Relaxed structures from a DFT study of B substituting for Si at the coincidence interface of tetragonal WSi2(110) with Si-terminated 3C-SiC(111)

They can include metastable forms and reference structures, such as a clean host or a free molecule. Learned potentials proposed many of the starting structures, and made any amorphous part.

A periodic cell (BSi53W27), relaxed in r2SCAN:
81
Lattice="9.6348 0 0 0 9.6348 0 4.8174 4.8174 11.7056" pbc="T T T"
Si 3.436 3.325 1.161
Si 6.665 3.324 1.161
Si 9.868 3.325 1.161
Si 3.436 6.554 1.161
Si 6.665 6.554 1.161
Si 9.868 6.553 1.161
Si 3.436 9.757 1.161
Si 6.665 9.757 1.161
B 9.87 9.756 1.317
W 1.823 1.712 2.441
W 8.278 1.712 2.441
W 1.822 8.167 2.44
W 8.278 8.167 2.441
W 5.05 1.726 2.453
W 1.837 4.94 2.453
W 5.05 4.94 2.45
W 8.263 4.939 2.453
W 5.05 8.153 2.453
Si 3.438 3.328 3.737
Si 6.662 3.328 3.737
Si 9.867 3.329 3.737
Si 3.438 6.552 3.737
Si 6.662 6.552 3.737
Si 9.867 6.551 3.737
Si 3.439 9.757 3.737
Si 6.661 9.757 3.737
Si 9.867 9.757 3.698
Si 5.051 4.939 5.062
Si 8.262 4.939 5.064
Si 11.473 4.939 5.064
Si 5.051 8.151 5.064
Si 8.268 8.157 5.059
Si 11.468 8.157 5.059
Si 5.05 11.362 5.064
Si 8.268 11.357 5.059
Si 11.468 11.357 5.059
W 3.443 3.333 6.352
W 6.657 3.333 6.352
W 9.868 3.333 6.354
W 3.443 6.547 6.352
W 6.657 6.547 6.352
W 9.867 6.546 6.354
W 3.443 9.757 6.354
W 6.657 9.757 6.354
W 9.868 9.757 6.359
Si 8.26 4.94 7.645
Si 11.474 4.94 7.646
Si 5.05 8.15 7.646
Si 8.262 8.152 7.646
Si 11.473 8.152 7.646
Si 5.05 11.365 7.645
Si 8.262 11.363 7.646
Si 11.473 11.363 7.646
Si 5.05 4.94 7.651
Si 6.656 6.545 8.976
Si 9.868 6.545 8.972
Si 13.08 6.545 8.976
Si 6.656 9.757 8.972
Si 9.868 9.757 8.978
Si 13.08 9.757 8.972
Si 6.656 12.969 8.976
Si 9.868 12.969 8.972
Si 13.08 12.969 8.976
W 5.05 4.94 10.25
W 8.26 4.94 10.259
W 11.475 4.939 10.259
W 5.05 8.149 10.259
W 8.258 8.147 10.261
W 11.478 8.147 10.261
W 5.05 11.365 10.259
W 8.257 11.367 10.261
W 11.477 11.367 10.261
Si 9.867 6.544 11.548
Si 6.653 9.757 11.548
Si 9.867 9.758 11.549
Si 13.081 9.757 11.548
Si 9.867 12.971 11.548
Si 6.603 6.493 11.577
Si 13.132 6.493 11.577
Si 6.602 13.022 11.578
Si 13.132 13.022 11.577

A periodic cell (BC36Si83W24), relaxed in r2SCAN with the first 30 atoms held:
144
Lattice="9.0288 0 0 4.4595 7.8506 0 -0.4558 -0.2653 24.1476" pbc="T T T"
Si -0.055 -0.036 20.827
Si 7.448 2.585 20.827
Si 1.467 2.605 20.884
Si 4.468 2.589 20.877
Si 2.936 5.221 20.877
Si 5.922 5.197 20.877
Si 2.953 -0.04 21.004
Si 5.972 -0.029 20.993
Si 8.93 5.203 21.004
C 8.975 1.719 21.373
C 4.418 4.322 21.438
C 2.96 1.753 21.627
C 5.986 1.76 21.574
C 7.391 4.273 21.568
C 10.493 4.323 21.627
C 5.844 6.931 21.568
C 8.92 6.942 21.581
C 11.993 6.951 21.574
Si 8.912 1.683 23.246
Si 4.374 4.296 23.319
Si 4.36 1.635 23.593
W 6.633 2.965 23.634
Si 11.082 5.598 23.593
W 4.332 6.918 23.634
Si 2.108 0.339 23.692
Si 6.671 0.378 23.738
W 2.113 2.98 23.669
Si 8.842 4.28 23.692
Si 6.616 5.601 23.697
W 8.863 6.909 23.809
Si 5.956 2.607 1.731
Si 10.48 2.595 1.699
Si 3.675 3.889 1.699
Si 3.687 6.506 1.73
W 3.707 1.278 1.808
W 8.222 1.281 1.818
Si 8.194 3.87 1.753
W 5.932 5.203 1.794
W 10.449 5.206 1.808
Si 8.181 6.512 1.819
Si 5.89 7.828 1.753
Si 10.435 7.824 1.821
Si 2.588 0.626 4.042
Si 7.109 0.633 4.042
Si 4.821 1.928 4.039
Si 9.34 1.931 4.047
W 2.561 3.241 4.047
Si 4.813 4.552 4.032
Si 9.329 4.555 4.042
Si 7.046 5.851 4.044
Si 11.565 5.854 4.039
W 7.073 3.242 4.053
W 4.79 7.163 4.053
W 9.305 7.166 4.078
Si 1.455 -0.036 6.317
Si 5.959 -0.037 6.333
W 3.7 1.278 6.307
W 8.217 1.277 6.31
Si 1.44 2.588 6.328
Si 5.956 2.588 6.317
Si 3.669 3.886 6.311
Si 8.194 3.897 6.317
W 5.941 5.208 6.314
W 10.446 5.201 6.307
Si 3.671 6.514 6.317
Si 8.155 6.496 6.42
W 7.072 3.264 8.525
Si 4.805 4.546 8.518
W 4.81 7.151 8.525
Si 2.593 0.563 8.602
Si 7.099 0.627 8.636
Si 4.815 1.927 8.613
Si 9.34 1.931 8.629
W 2.538 3.228 8.575
Si 9.277 4.591 8.602
B 6.97 5.806 8.564
Si 11.561 5.849 8.613
W 9.32 7.175 8.578
W 5.955 5.216 10.583
Si 8.139 6.488 10.746
Si 1.458 -0.041 10.804
W 3.709 1.28 10.826
W 8.217 1.278 10.79
Si 5.966 2.633 10.833
Si 3.683 3.893 10.815
Si 8.192 3.902 10.805
W 10.452 5.207 10.826
Si 3.714 6.501 10.834
Si 5.97 -0.031 11.025
Si 1.443 2.59 11.065
Si 5.957 5.218 13.136
Si -0.066 0.023 13.259
Si 3.041 0.058 13.272
Si 4.411 2.519 13.253
Si 7.494 2.548 13.26
Si 2.846 5.208 13.253
Si 9.059 5.232 13.272
Si 5.986 -0.02 13.361
Si 1.467 2.605 13.446
C 4.428 4.328 13.812
C 7.488 4.341 13.839
C 5.95 6.982 13.839
C 5.965 1.73 13.947
C 11.957 6.948 13.947
C 8.982 1.724 14.017
C 8.949 6.96 13.979
C 2.956 1.73 14.073
C 10.471 4.332 14.073
Si 5.963 1.724 15.834
Si 4.438 4.334 15.751
Si 7.472 4.342 15.779
Si 11.951 6.949 15.834
Si 5.944 6.968 15.779
Si 2.967 1.724 15.914
Si 8.978 1.721 15.891
Si 10.47 4.344 15.914
Si 8.943 6.956 15.855
C 5.951 3.479 16.421
C 4.442 6.072 16.421
C 1.46 0.837 16.505
C 4.477 0.839 16.523
C 7.463 0.84 16.48
C 2.967 3.478 16.504
C 8.956 3.472 16.505
C 7.438 6.08 16.466
C 10.447 6.094 16.523
Si 5.949 3.469 18.322
Si 4.432 6.074 18.322
Si 1.459 0.841 18.38
Si 4.468 0.83 18.411
Si 7.461 0.838 18.36
Si 2.958 3.472 18.369
Si 8.958 3.468 18.38
Si 7.44 6.081 18.383
Si 10.435 6.09 18.411
C -0.054 -0.04 18.959
C 1.458 2.599 19
C 4.457 2.58 19.001
C 7.446 2.588 18.959
C 2.923 5.217 19.001
C 5.935 5.205 18.988
C 2.949 -0.028 19.071
C 5.98 -0.024 19.078
C 8.939 5.193 19.071

A periodic cell (BC36Si83W24), relaxed in r2SCAN with the first 30 atoms held:
144
Lattice="9.0288 0 0 4.4595 7.8506 0 -0.4558 -0.2653 24.1476" pbc="T T T"
Si -0.055 -0.036 20.827
Si 7.448 2.585 20.827
Si 1.467 2.605 20.884
Si 4.468 2.589 20.877
Si 2.936 5.221 20.877
Si 5.922 5.197 20.877
Si 2.953 -0.04 21.004
Si 5.972 -0.029 20.993
Si 8.93 5.203 21.004
C 8.975 1.719 21.373
C 4.418 4.322 21.438
C 2.96 1.753 21.627
C 5.986 1.76 21.574
C 7.391 4.273 21.568
C 10.493 4.323 21.627
C 5.844 6.931 21.568
C 8.92 6.942 21.581
C 11.993 6.951 21.574
Si 8.912 1.683 23.246
Si 4.374 4.296 23.319
Si 4.36 1.635 23.593
W 6.633 2.965 23.634
Si 11.082 5.598 23.593
W 4.332 6.918 23.634
Si 2.108 0.339 23.692
Si 6.671 0.378 23.738
W 2.113 2.98 23.669
Si 8.842 4.28 23.692
Si 6.616 5.601 23.697
W 8.863 6.909 23.809
Si 1.456 2.598 1.706
Si 5.958 2.609 1.733
Si 3.678 3.89 1.699
Si 3.689 6.507 1.732
W 3.71 1.279 1.808
W 8.225 1.282 1.817
Si 8.196 3.871 1.751
W 5.934 5.204 1.794
W 10.451 5.209 1.808
Si 8.182 6.513 1.817
Si 5.892 7.829 1.751
Si 10.44 7.827 1.815
Si 2.59 0.634 4.037
Si 7.114 0.635 4.039
Si 4.823 1.936 4.043
Si 9.345 1.934 4.048
Si 4.812 4.55 4.04
Si 9.337 4.553 4.037
Si 7.044 5.85 4.037
Si 11.573 5.852 4.043
W 2.566 3.244 4.051
W 7.078 3.245 4.052
W 4.796 7.166 4.052
W 9.31 7.169 4.073
Si 1.454 -0.031 6.317
Si 5.974 -0.028 6.341
W 3.707 1.284 6.306
W 8.224 1.281 6.308
Si 1.454 2.596 6.316
Si 5.955 2.593 6.316
Si 8.198 3.894 6.317
W 5.924 5.198 6.315
W 10.455 5.203 6.306
Si 3.675 6.511 6.316
Si 8.197 6.521 6.321
Si 3.711 3.91 6.41
W 7.055 3.254 8.523
B 4.892 4.597 8.55
Si 7.058 5.858 8.523
W 4.793 7.141 8.524
Si 2.594 0.629 8.601
Si 7.105 0.63 8.636
Si 9.345 1.934 8.628
Si 4.816 1.995 8.612
W 2.543 3.23 8.571
Si 9.336 4.558 8.601
Si 11.621 5.815 8.612
W 9.324 7.177 8.578
W 5.919 5.195 10.584
Si 3.713 3.91 10.714
Si 1.452 -0.05 10.8
W 3.711 1.278 10.827
W 8.221 1.28 10.791
Si 5.962 2.623 10.834
Si 8.182 3.901 10.8
W 10.452 5.209 10.826
Si 3.704 6.502 10.835
Si 8.157 6.498 10.837
Si 5.978 -0.027 11.015
Si 1.456 2.597 11.071
Si 5.942 5.209 13.136
Si 4.404 2.512 13.245
Si 2.837 5.204 13.245
Si -0.071 0.02 13.259
Si 3.034 0.048 13.281
Si 7.489 2.544 13.259
Si 9.047 5.229 13.281
Si 5.981 -0.023 13.359
Si 1.462 2.602 13.45
C 4.414 4.32 13.809
C 7.478 4.337 13.84
C 5.942 6.975 13.84
C 5.96 1.727 13.946
C 11.952 6.944 13.946
C 8.977 1.72 14.018
C 8.946 6.957 13.985
C 2.95 1.724 14.074
C 10.463 4.329 14.074
Si 4.431 4.33 15.747
Si 5.959 1.721 15.833
Si 7.466 4.339 15.781
Si 11.947 6.946 15.833
Si 5.938 6.963 15.781
Si 2.962 1.72 15.915
Si 8.974 1.719 15.891
Si 10.465 4.342 15.915
Si 8.941 6.954 15.86
C 5.945 3.476 16.42
C 4.437 6.068 16.42
C 1.456 0.834 16.505
C 4.474 0.837 16.525
C 7.459 0.837 16.48
C 2.962 3.474 16.504
C 8.95 3.469 16.505
C 7.435 6.078 16.467
C 10.444 6.092 16.525
Si 5.946 3.467 18.322
Si 4.429 6.072 18.322
Si 1.456 0.839 18.38
Si 4.466 0.828 18.412
Si 7.459 0.837 18.359
Si 2.955 3.47 18.369
Si 8.955 3.467 18.38
Si 7.437 6.079 18.384
Si 10.433 6.089 18.412
C -0.056 -0.041 18.959
C 1.456 2.598 19
C 4.455 2.579 19.001
C 7.443 2.587 18.959
C 2.921 5.215 19.001
C 5.932 5.203 18.987
C 2.947 -0.029 19.071
C 5.978 -0.025 19.078
C 8.937 5.192 19.071

A periodic cell (BC36Si83W24), relaxed in r2SCAN with the first 30 atoms held:
144
Lattice="9.0288 0 0 4.4595 7.8506 0 -0.4558 -0.2653 24.1476" pbc="T T T"
Si -0.055 -0.036 20.827
Si 7.448 2.585 20.827
Si 1.467 2.605 20.884
Si 4.468 2.589 20.877
Si 2.936 5.221 20.877
Si 5.922 5.197 20.877
Si 2.953 -0.04 21.004
Si 5.972 -0.029 20.993
Si 8.93 5.203 21.004
C 8.975 1.719 21.373
C 4.418 4.322 21.438
C 2.96 1.753 21.627
C 5.986 1.76 21.574
C 7.391 4.273 21.568
C 10.493 4.323 21.627
C 5.844 6.931 21.568
C 8.92 6.942 21.581
C 11.993 6.951 21.574
Si 8.912 1.683 23.246
Si 4.374 4.296 23.319
Si 4.36 1.635 23.593
W 6.633 2.965 23.634
Si 11.082 5.598 23.593
W 4.332 6.918 23.634
Si 2.108 0.339 23.692
Si 6.671 0.378 23.738
W 2.113 2.98 23.669
Si 8.842 4.28 23.692
Si 6.616 5.601 23.697
W 8.863 6.909 23.809
Si 1.453 2.593 1.7
Si 5.957 2.605 1.732
Si 3.676 3.887 1.696
Si 3.689 6.506 1.734
W 3.708 1.276 1.81
W 8.224 1.28 1.816
Si 8.195 3.868 1.751
W 5.933 5.201 1.791
W 10.45 5.206 1.808
Si 8.182 6.512 1.817
Si 5.892 7.828 1.753
Si 10.439 7.825 1.815
Si 2.586 0.627 4.046
Si 7.113 0.63 4.039
Si 4.821 1.925 4.046
Si 9.344 1.926 4.05
W 2.564 3.237 4.047
Si 4.813 4.548 4.026
Si 9.334 4.548 4.037
Si 7.045 5.85 4.034
Si 11.569 5.852 4.038
W 7.076 3.238 4.051
W 4.795 7.164 4.053
W 9.309 7.166 4.073
Si 5.967 -0.037 6.34
W 3.693 1.269 6.331
W 8.22 1.275 6.303
Si 1.445 2.578 6.326
Si 5.955 2.581 6.317
Si 3.671 3.879 6.313
Si 8.201 3.889 6.319
W 5.935 5.195 6.286
W 10.453 5.197 6.309
Si 3.674 6.511 6.307
Si 8.191 6.517 6.326
Si 1.477 -0.022 6.375
W 7.087 3.233 8.524
Si 4.798 4.524 8.533
Si 7.066 5.932 8.543
W 4.775 7.152 8.515
Si 7.104 0.628 8.632
B 2.717 0.71 8.638
Si 4.799 1.902 8.602
Si 9.393 1.886 8.622
W 2.554 3.191 8.575
Si 9.339 4.544 8.605
Si 11.569 5.853 8.622
W 9.295 7.18 8.58
Si 1.525 -0.001 10.621
W 5.947 5.198 10.627
W 3.714 1.267 10.792
W 8.229 1.271 10.785
Si 5.975 2.617 10.828
Si 3.686 3.879 10.82
Si 8.197 3.891 10.796
W 10.466 5.201 10.832
Si 3.745 6.515 10.864
Si 8.166 6.497 10.861
Si 5.987 -0.028 11.018
Si 1.454 2.568 11.076
Si -0.07 0.026 13.245
Si 5.949 5.219 13.153
Si 3.04 0.054 13.272
Si 4.407 2.522 13.253
Si 7.494 2.549 13.259
Si 2.845 5.209 13.258
Si 9.049 5.236 13.287
Si 5.987 -0.019 13.361
Si 1.46 2.602 13.449
C 4.421 4.327 13.822
C 7.484 4.341 13.847
C 5.947 6.989 13.835
C 5.963 1.733 13.943
C 8.977 1.724 14.021
C 11.957 6.95 13.951
C 8.95 6.964 13.987
C 2.953 1.73 14.069
C 10.466 4.332 14.073
Si 5.961 1.726 15.833
Si 4.435 4.334 15.755
Si 7.469 4.343 15.785
Si 5.941 6.971 15.777
Si 11.949 6.95 15.835
Si 2.964 1.724 15.913
Si 8.975 1.722 15.891
Si 10.467 4.345 15.916
Si 8.942 6.958 15.861
C 5.948 3.479 16.424
C 4.441 6.073 16.422
C 1.458 0.839 16.505
C 4.475 0.841 16.524
C 7.46 0.841 16.481
C 2.963 3.478 16.504
C 8.953 3.472 16.508
C 7.436 6.082 16.467
C 10.446 6.095 16.525
Si 5.947 3.469 18.324
Si 4.431 6.075 18.322
Si 1.457 0.841 18.38
Si 4.467 0.831 18.412
Si 7.459 0.839 18.36
Si 2.956 3.472 18.37
Si 8.957 3.469 18.381
Si 7.438 6.082 18.384
Si 10.434 6.091 18.412
C -0.055 -0.039 18.959
C 1.457 2.6 19.001
C 4.456 2.581 19.001
C 7.444 2.589 18.96
C 2.922 5.217 19.001
C 5.934 5.205 18.988
C 2.948 -0.027 19.071
C 5.979 -0.023 19.078
C 8.938 5.194 19.071

A periodic cell (BC36Si83W24), relaxed in r2SCAN with the first 30 atoms held:
144
Lattice="9.0288 0 0 4.4595 7.8506 0 -0.4558 -0.2653 24.1476" pbc="T T T"
Si -0.055 -0.036 20.827
Si 7.448 2.585 20.827
Si 1.467 2.605 20.884
Si 4.468 2.589 20.877
Si 2.936 5.221 20.877
Si 5.922 5.197 20.877
Si 2.953 -0.04 21.004
Si 5.972 -0.029 20.993
Si 8.93 5.203 21.004
C 8.975 1.719 21.373
C 4.418 4.322 21.438
C 2.96 1.753 21.627
C 5.986 1.76 21.574
C 7.391 4.273 21.568
C 10.493 4.323 21.627
C 5.844 6.931 21.568
C 8.92 6.942 21.581
C 11.993 6.951 21.574
Si 8.912 1.683 23.246
Si 4.374 4.296 23.319
Si 4.36 1.635 23.593
W 6.633 2.965 23.634
Si 11.082 5.598 23.593
W 4.332 6.918 23.634
Si 2.108 0.339 23.692
Si 6.671 0.378 23.738
W 2.113 2.98 23.669
Si 8.842 4.28 23.692
Si 6.616 5.601 23.697
W 8.863 6.909 23.809
Si 1.453 2.596 1.699
Si 5.957 2.608 1.733
Si 3.677 3.89 1.698
Si 3.688 6.507 1.731
W 3.709 1.279 1.809
W 8.224 1.282 1.816
Si 8.194 3.87 1.754
W 5.933 5.204 1.791
W 10.45 5.208 1.808
Si 8.182 6.514 1.816
Si 5.892 7.83 1.752
Si 10.439 7.828 1.816
Si 2.59 0.634 4.044
Si 7.111 0.638 4.042
Si 4.826 1.932 4.048
Si 9.342 1.933 4.047
W 2.563 3.242 4.046
Si 4.814 4.549 4.029
Si 9.334 4.553 4.037
Si 7.046 5.851 4.032
Si 11.569 5.857 4.039
W 7.075 3.242 4.054
W 4.794 7.167 4.05
W 9.309 7.17 4.072
Si 1.456 -0.028 6.319
Si 5.97 -0.022 6.342
W 3.715 1.288 6.326
W 8.222 1.28 6.303
Si 1.448 2.592 6.325
Si 3.676 3.886 6.316
Si 8.197 3.893 6.31
W 5.933 5.205 6.287
W 10.45 5.204 6.309
Si 3.67 6.514 6.319
Si 8.197 6.523 6.323
Si 5.934 2.576 6.373
W 7.09 3.244 8.518
Si 4.803 4.462 8.537
Si 7.069 5.875 8.542
W 4.782 7.168 8.525
Si 2.616 0.652 8.593
Si 7.056 0.669 8.632
Si 9.345 1.927 8.626
W 2.571 3.22 8.573
Si 9.329 4.549 8.611
Si 11.563 5.859 8.617
W 9.314 7.209 8.58
B 4.699 1.848 8.652
W 5.931 5.206 10.628
Si 5.912 2.588 10.685
Si 1.453 -0.037 10.793
W 3.721 1.292 10.79
W 8.217 1.283 10.788
Si 3.678 3.891 10.829
Si 8.159 3.888 10.829
W 10.445 5.207 10.833
Si 3.707 6.508 10.834
Si 8.159 6.507 10.846
Si 5.976 -0.016 11.022
Si 1.443 2.584 11.067
Si 4.4 2.512 13.242
Si 7.494 2.542 13.247
Si 5.949 5.206 13.153
Si -0.07 0.021 13.259
Si 3.035 0.044 13.284
Si 2.841 5.202 13.258
Si 9.048 5.229 13.285
Si 5.983 -0.022 13.357
Si 1.457 2.599 13.449
C 4.417 4.319 13.819
C 7.483 4.334 13.849
C 5.943 6.976 13.846
C 5.96 1.732 13.934
C 11.953 6.944 13.946
C 8.975 1.719 14.022
C 8.949 6.958 13.986
C 2.949 1.723 14.068
C 10.464 4.326 14.075
Si 5.959 1.724 15.826
Si 4.432 4.329 15.754
Si 7.469 4.338 15.784
Si 11.947 6.946 15.833
Si 5.939 6.964 15.784
Si 2.962 1.719 15.913
Si 8.974 1.718 15.892
Si 10.466 4.34 15.917
Si 8.941 6.954 15.861
C 5.947 3.476 16.422
C 4.437 6.068 16.423
C 1.456 0.834 16.507
C 4.474 0.838 16.521
C 7.457 0.837 16.478
C 2.962 3.473 16.505
C 8.952 3.468 16.509
C 7.436 6.078 16.469
C 10.445 6.091 16.525
Si 5.946 3.467 18.323
Si 4.429 6.073 18.323
Si 1.456 0.839 18.381
Si 4.466 0.829 18.41
Si 7.458 0.837 18.358
Si 2.955 3.47 18.37
Si 8.956 3.466 18.382
Si 7.438 6.079 18.385
Si 10.433 6.089 18.412
C -0.056 -0.041 18.959
C 1.456 2.598 19.002
C 4.455 2.579 19.001
C 7.443 2.586 18.96
C 2.921 5.215 19.001
C 5.933 5.203 18.988
C 2.947 -0.029 19.071
C 5.978 -0.025 19.078
C 8.937 5.192 19.072

A periodic cell (BC36Si83W24), relaxed in r2SCAN with the first 30 atoms held:
144
Lattice="9.0288 0 0 4.4595 7.8506 0 -0.4558 -0.2653 24.1476" pbc="T T T"
Si -0.055 -0.036 20.827
Si 7.448 2.585 20.827
Si 1.467 2.605 20.884
Si 4.468 2.589 20.877
Si 2.936 5.221 20.877
Si 5.922 5.197 20.877
Si 2.953 -0.04 21.004
Si 5.972 -0.029 20.993
Si 8.93 5.203 21.004
C 8.975 1.719 21.373
C 4.418 4.322 21.438
C 2.96 1.753 21.627
C 5.986 1.76 21.574
C 7.391 4.273 21.568
C 10.493 4.323 21.627
C 5.844 6.931 21.568
C 8.92 6.942 21.581
C 11.993 6.951 21.574
Si 8.912 1.683 23.246
Si 4.374 4.296 23.319
Si 4.36 1.635 23.593
W 6.633 2.965 23.634
Si 11.082 5.598 23.593
W 4.332 6.918 23.634
Si 2.108 0.339 23.692
Si 6.671 0.378 23.738
W 2.113 2.98 23.669
Si 8.842 4.28 23.692
Si 6.616 5.601 23.697
W 8.863 6.909 23.809
Si 5.957 2.607 1.732
Si 10.48 2.596 1.7
Si 3.676 3.89 1.697
Si 3.687 6.508 1.732
W 3.708 1.279 1.808
W 8.223 1.281 1.818
Si 8.195 3.87 1.751
W 5.933 5.204 1.793
W 10.45 5.208 1.808
Si 8.185 6.514 1.821
Si 5.89 7.83 1.75
Si 10.439 7.827 1.817
Si 2.588 0.632 4.037
Si 7.109 0.634 4.049
Si 4.825 1.928 4.043
W 2.562 3.242 4.047
Si 4.812 4.551 4.025
Si 9.334 4.554 4.037
Si 7.046 5.852 4.034
Si 11.565 5.859 4.043
Si 9.34 1.932 4.05
W 7.077 3.242 4.053
W 4.792 7.168 4.053
W 9.31 7.17 4.078
Si 1.451 -0.031 6.316
W 3.703 1.281 6.308
W 8.212 1.276 6.325
Si 1.443 2.591 6.324
Si 5.955 2.583 6.315
Si 3.672 3.888 6.317
Si 8.196 3.893 6.316
W 5.933 5.204 6.294
W 10.449 5.203 6.308
Si 3.665 6.518 6.315
Si 8.201 6.524 6.322
Si 5.996 -0.014 6.42
W 7.078 3.204 8.528
Si 4.784 4.535 8.537
Si 7.079 5.871 8.547
W 4.759 7.188 8.528
Si 2.584 0.641 8.604
B 7.252 0.718 8.62
Si 4.879 1.879 8.62
Si 9.314 1.917 8.603
W 2.55 3.235 8.577
Si 9.34 4.546 8.605
Si 11.55 5.93 8.62
W 9.313 7.172 8.594
W 5.931 5.203 10.632
W 8.194 1.266 10.732
Si 1.437 -0.044 10.8
W 3.701 1.276 10.835
Si 5.959 2.618 10.828
Si 3.672 3.888 10.822
Si 8.178 3.887 10.801
W 10.444 5.204 10.834
Si 3.697 6.505 10.828
Si 8.157 6.499 10.86
Si 5.99 -0.017 10.988
Si 1.418 2.577 11.06
Si 5.947 5.212 13.157
Si -0.07 0.015 13.254
Si 3.035 0.049 13.282
Si 5.977 -0.026 13.342
Si 4.403 2.515 13.253
Si 7.486 2.546 13.254
Si 2.84 5.201 13.253
Si 9.049 5.23 13.281
Si 1.463 2.602 13.442
C 4.417 4.322 13.823
C 7.482 4.336 13.846
C 5.944 6.979 13.847
C 5.96 1.725 13.939
C 11.95 6.945 13.94
C 8.975 1.719 14.004
C 8.946 6.957 13.986
C 2.95 1.726 14.074
C 10.465 4.327 14.074
Si 5.96 1.721 15.829
Si 4.432 4.33 15.755
Si 7.468 4.338 15.784
Si 11.947 6.947 15.829
Si 5.939 6.966 15.784
Si 2.963 1.721 15.916
Si 8.974 1.719 15.885
Si 10.467 4.341 15.916
Si 8.941 6.955 15.859
C 5.947 3.475 16.422
C 4.437 6.069 16.422
C 1.455 0.836 16.505
C 4.475 0.838 16.523
C 7.46 0.837 16.476
C 2.962 3.475 16.507
C 8.952 3.467 16.504
C 7.436 6.078 16.468
C 10.445 6.092 16.523
Si 5.946 3.467 18.323
Si 4.429 6.073 18.323
Si 1.456 0.84 18.38
Si 4.466 0.829 18.411
Si 7.459 0.837 18.358
Si 2.955 3.47 18.371
Si 8.956 3.466 18.38
Si 7.438 6.079 18.384
Si 10.433 6.089 18.411
C -0.056 -0.041 18.959
C 1.456 2.598 19.001
C 4.455 2.579 19.001
C 7.444 2.586 18.959
C 2.921 5.215 19.001
C 5.933 5.203 18.987
C 2.947 -0.029 19.07
C 5.979 -0.025 19.077
C 8.937 5.192 19.07

A periodic cell (BC36Si83W24), relaxed in r2SCAN with the first 30 atoms held:
144
Lattice="9.0288 0 0 4.4595 7.8506 0 -0.4558 -0.2653 24.1476" pbc="T T T"
Si -0.055 -0.036 20.827
Si 7.448 2.585 20.827
Si 1.467 2.605 20.884
Si 4.468 2.589 20.877
Si 2.936 5.221 20.877
Si 5.922 5.197 20.877
Si 2.953 -0.04 21.004
Si 5.972 -0.029 20.993
Si 8.93 5.203 21.004
C 8.975 1.719 21.373
C 4.418 4.322 21.438
C 2.96 1.753 21.627
C 5.986 1.76 21.574
C 7.391 4.273 21.568
C 10.493 4.323 21.627
C 5.844 6.931 21.568
C 8.92 6.942 21.581
C 11.993 6.951 21.574
Si 8.912 1.683 23.246
Si 4.374 4.296 23.319
Si 4.36 1.635 23.593
W 6.633 2.965 23.634
Si 11.082 5.598 23.593
W 4.332 6.918 23.634
Si 2.108 0.339 23.692
Si 6.671 0.378 23.738
W 2.113 2.98 23.669
Si 8.842 4.28 23.692
Si 6.616 5.601 23.697
W 8.863 6.909 23.809
Si 5.956 2.607 1.73
Si 10.479 2.595 1.7
Si 3.672 3.888 1.702
Si 3.686 6.507 1.73
W 3.707 1.278 1.808
W 8.222 1.281 1.819
Si 8.193 3.869 1.753
W 5.93 5.202 1.792
W 10.448 5.207 1.808
Si 8.18 6.512 1.816
Si 5.888 7.829 1.752
Si 10.438 7.826 1.815
Si 2.582 0.634 4.039
Si 7.109 0.635 4.041
Si 4.819 1.93 4.039
Si 4.808 4.55 4.027
Si 9.332 4.549 4.04
Si 7.042 5.85 4.03
Si 11.564 5.853 4.039
Si 9.341 1.933 4.058
W 2.557 3.24 4.051
W 7.073 3.241 4.052
W 4.788 7.166 4.052
W 9.305 7.168 4.073
Si 1.449 -0.027 6.314
Si 5.964 -0.032 6.338
W 3.698 1.282 6.308
W 8.223 1.283 6.325
Si 5.953 2.588 6.314
Si 3.659 3.882 6.311
Si 8.197 3.891 6.315
W 5.926 5.201 6.293
W 10.446 5.199 6.308
Si 3.667 6.515 6.314
Si 8.189 6.518 6.326
Si 1.411 2.573 6.402
W 7.096 3.219 8.526
Si 4.776 4.532 8.538
Si 7.072 5.869 8.545
W 4.781 7.199 8.526
Si 7.127 0.645 8.606
Si 2.52 0.677 8.607
Si 4.818 1.914 8.614
B 9.208 1.857 8.589
W 2.536 3.229 8.592
Si 9.338 4.475 8.607
Si 11.549 5.862 8.614
W 9.307 7.17 8.579
W 5.933 5.206 10.632
W 8.24 1.294 10.728
Si 1.453 -0.037 10.795
W 3.712 1.281 10.834
Si 5.977 2.626 10.831
Si 3.676 3.892 10.835
Si 8.191 3.901 10.795
W 10.453 5.213 10.833
Si 3.711 6.519 10.831
Si 8.164 6.505 10.843
Si 5.998 -0.011 11.016
Si 1.424 2.581 11.047
Si 5.954 5.216 13.157
Si -0.058 0.024 13.255
Si 3.044 0.055 13.281
Si 4.412 2.519 13.255
Si 7.499 2.552 13.254
Si 2.848 5.207 13.255
Si 9.058 5.234 13.281
Si 5.989 -0.019 13.356
Si 1.474 2.608 13.433
C 4.425 4.326 13.824
C 7.491 4.342 13.847
C 5.953 6.983 13.847
C 5.971 1.733 13.941
C 11.963 6.95 13.942
C 8.987 1.726 14.007
C 8.955 6.962 13.986
C 2.958 1.731 14.074
C 10.473 4.332 14.074
Si 5.967 1.726 15.832
Si 4.438 4.333 15.756
Si 7.474 4.342 15.784
Si 5.946 6.969 15.784
Si 11.955 6.95 15.832
Si 2.968 1.725 15.915
Si 8.982 1.723 15.885
Si 10.473 4.344 15.915
Si 8.947 6.958 15.86
C 5.953 3.479 16.423
C 4.444 6.072 16.423
C 1.462 0.839 16.506
C 4.481 0.841 16.523
C 7.467 0.841 16.476
C 2.968 3.478 16.507
C 8.958 3.471 16.506
C 7.442 6.082 16.469
C 10.451 6.095 16.523
Si 5.95 3.469 18.323
Si 4.433 6.075 18.324
Si 1.459 0.842 18.38
Si 4.47 0.831 18.411
Si 7.463 0.839 18.358
Si 2.958 3.472 18.371
Si 8.959 3.468 18.38
Si 7.441 6.082 18.385
Si 10.437 6.091 18.411
C -0.053 -0.039 18.959
C 1.459 2.6 19.001
C 4.458 2.58 19.001
C 7.447 2.588 18.959
C 2.924 5.217 19.001
C 5.936 5.205 18.988
C 2.95 -0.027 19.07
C 5.982 -0.023 19.077
C 8.941 5.194 19.07
